Relaxed crystal structures

K2BeZnP2 (Pmmn), relaxed in r2SCAN+rVV10:
{"group": "Pmmn", "origin": 2, "cell": {"a": 10.129, "b": 3.892, "c": 6.742}, "sites": [["K", "4f", -0.0021, 0.25, 0.2521], ["Zn", "2a", 0.25, 0.25, 0.9161], ["Be", "2b", 0.25, 0.75, 0.4173], ["P", "2a", 0.25, 0.25, 0.5687], ["P", "2b", 0.25, 0.75, 0.1007]]}
